Relaxed crystal structures

RuTeS (P-3m1), relaxed in r2SCAN+rVV10:
{"group": "P-3m1", "cell": {"a": 3.529, "c": 11.906}, "sites": [["Ru", "2d", "1/3", "2/3", 0.1825], ["Te", "2d", "1/3", "2/3", 0.6566], ["S", "2c", 0, 0, 0.1025]]}

RuTeS (R-3), relaxed in r2SCAN+rVV10:
{"group": "R-3", "cell": {"a": 8.599, "c": 20.762}, "sites": [["Ru", "6c", 0, 0, 0.26], ["Ru", "18f", 0.6734, 0.842, 0.0745], ["S", "6c", 0, 0, 0.0526], ["S", "18f", 0.335, 0.919, 0.9809], ["Te", "6c", 0, 0, 0.4318], ["Te", "18f", 0.6636, 0.5802, 0.1431]]}

RuTeS (P21), relaxed in r2SCAN+rVV10:
{"group": "P2_1", "cell": {"a": 6.112, "b": 6.043, "c": 9.344, "beta": 104.46}, "sites": [["Ru", "2a", 0.8649, 0.0107, 0.3454], ["Ru", "2a", 0.3597, 0.4847, 0.3366], ["Ru", "2a", 0.2359, 0.013, -0.0005], ["Te", "2a", 0.2182, 0.883, 0.2632], ["Te", "2a", 0.7225, 0.6183, 0.2654], ["Te", "2a", 0.6608, 0.1268, 0.0787], ["S", "2a", 0.5289, 0.1208, 0.416], ["S", "2a", 0.0292, 0.3724, 0.4105], ["S", "2a", 0.1595, 0.3833, 0.0822]]}

RuTeS (Pnma), relaxed in r2SCAN+rVV10:
{"group": "Pnma", "cell": {"a": 12.167, "b": 3.854, "c": 5.144}, "sites": [["Ru", "4c", 0.1247, 0.25, 0.1063], ["S", "4c", 0.9289, 0.25, 0.1581], ["Te", "4c", 0.3222, 0.25, 0.914]]}
